Relaxed crystal structures

Sr6CoRuSi (P63/mmc), relaxed in r2SCAN:
{"group": "P6_3/mmc", "cell": {"a": 4.24, "c": 46.649}, "sites": [["Sr", "4e", 0, 0, 0.1138], ["Sr", "4f", "1/3", "2/3", 0.1909], ["Sr", "4f", "1/3", "2/3", 0.5379], ["Co", "2c", "1/3", "2/3", 0.25], ["Ru", "2d", "1/3", "2/3", 0.75], ["Si", "2b", 0, 0, 0.25]]}

Sr6CoRuSi (Cmcm), relaxed in r2SCAN:
{"group": "Cmcm", "cell": {"a": 4.074, "b": 85.78, "c": 4.142}, "sites": [["Ru", "4c", 0, 0.0098, 0.25], ["Co", "4c", 0, 0.4922, 0.25], ["Si", "4c", 0, 0.9773, 0.25], ["Sr", "4c", 0, 0.539, 0.25], ["Sr", "4c", 0, 0.9205, 0.25], ["Sr", "4c", 0, 0.6175, 0.25], ["Sr", "4c", 0, 0.8446, 0.25], ["Sr", "4c", 0, 0.6933, 0.25], ["Sr", "4c", 0, 0.7689, 0.25]]}

Sr6CoRuSi (P-1), relaxed in r2SCAN:
{"group": "P-1", "cell": {"a": 8.506, "b": 6.759, "c": 12.572, "alpha": 90.49, "beta": 75.79, "gamma": 79.22}, "sites": [["Ru", "2i", 0.9847, 0.0643, 0.0914], ["Si", "2i", 0.0289, 0.8938, 0.2473], ["Co", "2i", 0.9854, 0.0592, 0.4198], ["Sr", "2i", 0.3242, 0.7939, 0.0251], ["Sr", "2i", 0.327, 0.7915, 0.3684], ["Sr", "2i", 0.3144, 0.7861, 0.7018], ["Sr", "2i", 0.8209, 0.6922, 0.1082], ["Sr", "2i", 0.8185, 0.6967, 0.4521], ["Sr", "2i", 0.8348, 0.6837, 0.7783]]}

Sr2Si (C2/m), no spin, relaxed in r2SCAN:
{"group": "C2/m", "cell": {"a": 17.09, "b": 4.144, "c": 6.36, "beta": 103.32}, "sites": [["Sr", "4i", 0.0823, 1, 0.3006], ["Sr", "4i", 0.3416, 1, 0.1733], ["Si", "4i", 0.2668, 1, 0.6162]]}

Sr6CoRuSi (P21/m), relaxed in r2SCAN:
{"group": "P2_1/m", "cell": {"a": 8.482, "b": 4.226, "c": 40.93, "beta": 90}, "sites": [["Sr", "2e", 0.1208, 0.25, 0.229], ["Sr", "2e", 0.1239, 0.25, 0.3844], ["Sr", "2e", 0.125, 0.25, 0.5384], ["Sr", "2e", 0.1248, 0.25, 0.6938], ["Sr", "2e", 0.3687, 0.25, 0.8581], ["Sr", "2e", 0.3747, 0.25, 0.0603], ["Sr", "2e", 0.6294, 0.25, 0.2289], ["Sr", "2e", 0.6262, 0.25, 0.3844], ["Sr", "2e", 0.6249, 0.25, 0.5386], ["Sr", "2e", 0.6249, 0.25, 0.6916], ["Sr", "2e", 0.8752, 0.25, 0.0606], ["Sr", "2e", 0.8809, 0.25, 0.8581], ["Co", "2e", 0.1249, 0.25, 0.8035], ["Co", "2e", 0.8752, 0.25, 0.175], ["Ru", "2e", 0.1251, 0.25, 0.9998], ["Ru", "2e", 0.625, 0.25, 0.0001], ["Si", "2e", 0.3753, 0.25, 0.9743], ["Si", "2e", 0.8748, 0.25, 0.9745]]}
